Relaxed point defects in FeAl4 (Im-3m)

Each is one defect in a periodic cell, named by the atoms that it adds and removes. Nearby atoms may have rearranged, and its site needn't be the most stable one. Unless it was free, the lattice is the bulk crystal's, which may come from another functional.

One Fe vacancy (Al40Fe9, net moment 15.5 μB), relaxed in r2SCAN:
49
Lattice="8.373 -2.791 2.791 2.791 -8.373 -2.791 11.164 5.582 -5.582" pbc="T T T"
Al 15.332 -4.152 -7.006
Al 12.585 -1.426 -7.007
Fe 11.162 -5.581 -5.579
Fe 16.752 -5.582 -5.577
Fe 11.166 0.005 -5.575
Al 9.763 -6.98 -4.181
Al 18.198 -6.944 -4.204
Al 6.977 -4.201 -4.176
Al 9.782 -4.173 -4.187
Al 12.579 -4.165 -4.226
Al 15.344 -4.172 -4.214
Al 18.156 -4.175 -4.198
Al 6.977 -1.395 -4.186
Al 9.784 -1.39 -4.178
Al 12.587 -1.391 -4.212
Al 15.357 -1.407 -4.202
Al 18.16 -1.371 -4.181
Al 9.781 1.432 -4.203
Al 12.557 1.43 -4.208
Al 15.361 1.403 -4.187
Al 18.161 1.419 -4.161
Al 9.828 4.22 -4.226
Fe 8.373 -2.789 -2.795
Fe 13.955 -2.793 -2.787
Al 12.5 -9.802 -1.356
Al 4.167 -7.001 -1.421
Al 6.967 -6.985 -1.395
Al 9.771 -7.012 -1.374
Al 12.547 -7.014 -1.379
Al 1.395 -4.186 -1.395
Al 4.168 -4.211 -1.401
Al 6.971 -4.175 -1.38
Al 9.741 -4.191 -1.37
Al 12.544 -4.192 -1.404
Al 4.172 -1.407 -1.384
Al 6.984 -1.41 -1.368
Al 9.749 -1.417 -1.356
Al 12.546 -1.409 -1.395
Al 15.351 -1.381 -1.406
Al 4.13 1.362 -1.378
Al 9.768 1.395 -1.395
Al 12.565 1.398 -1.401
Fe 5.582 -5.582 0
Fe 11.162 -5.587 -0.007
Fe 5.576 0 -0.005
Fe 11.166 -0.001 -0.003
Al 9.743 -4.156 1.425
Al 4.186 -1.395 1.395
Al 6.996 -1.43 1.424

One Al vacancy (Al39Fe10, net moment 16.4 μB), relaxed in r2SCAN:
49
Lattice="8.373 -2.791 2.791 2.791 -8.373 -2.791 11.164 5.582 -5.582" pbc="T T T"
Al 12.57 -4.133 -6.957
Al 15.422 -3.828 -6.857
Al 12.935 -1.308 -6.869
Fe 11.179 0.01 -5.599
Al 15.264 -1.485 -4.526
Al 18.106 -1.459 -4.259
Al 9.779 -6.979 -4.171
Al 18.313 -4.276 -4.216
Al 6.977 -4.16 -4.225
Al 9.768 -4.186 -4.186
Al 9.758 -1.394 -4.202
Al 9.751 1.388 -4.214
Al 15.299 1.355 -4.241
Al 12.487 1.537 -4.216
Al 15.368 4.167 -4.184
Al 12.56 -4.213 -4.148
Al 15.428 -4.222 -4.102
Al 6.971 -1.362 -4.138
Al 12.528 -1.359 -4.14
Fe 8.358 -8.383 -2.774
Fe 13.942 -8.381 -2.776
Fe 8.371 -2.795 -2.773
Fe 13.968 -2.783 -2.806
Fe 8.375 2.795 -2.809
Fe 13.963 2.803 -2.81
Al 6.602 -7.065 -1.504
Al 12.482 -6.942 -1.48
Al 4.115 -4.545 -1.516
Al 15.365 -1.37 -1.467
Al 9.597 -6.888 -1.366
Al 6.967 -4.24 -1.416
Al 9.82 -4.167 -1.41
Al 12.581 -4.172 -1.351
Al 4.259 -1.537 -1.366
Al 6.995 -1.388 -1.368
Al 12.559 -1.395 -1.395
Al 4.218 1.359 -1.442
Al 9.775 1.362 -1.444
Al 12.538 1.381 -1.44
Al 15.299 1.376 -1.381
Al 9.804 -9.705 -1.323
Al 9.754 -1.421 -1.324
Al 12.646 -9.679 -1.056
Fe 11.156 -5.594 0.019
Fe 5.634 -5.527 0.054
Al 9.751 -6.958 1.393
Al 6.977 -4.186 1.395
Al 9.82 -4.146 1.45
Fe 8.321 -2.846 2.737
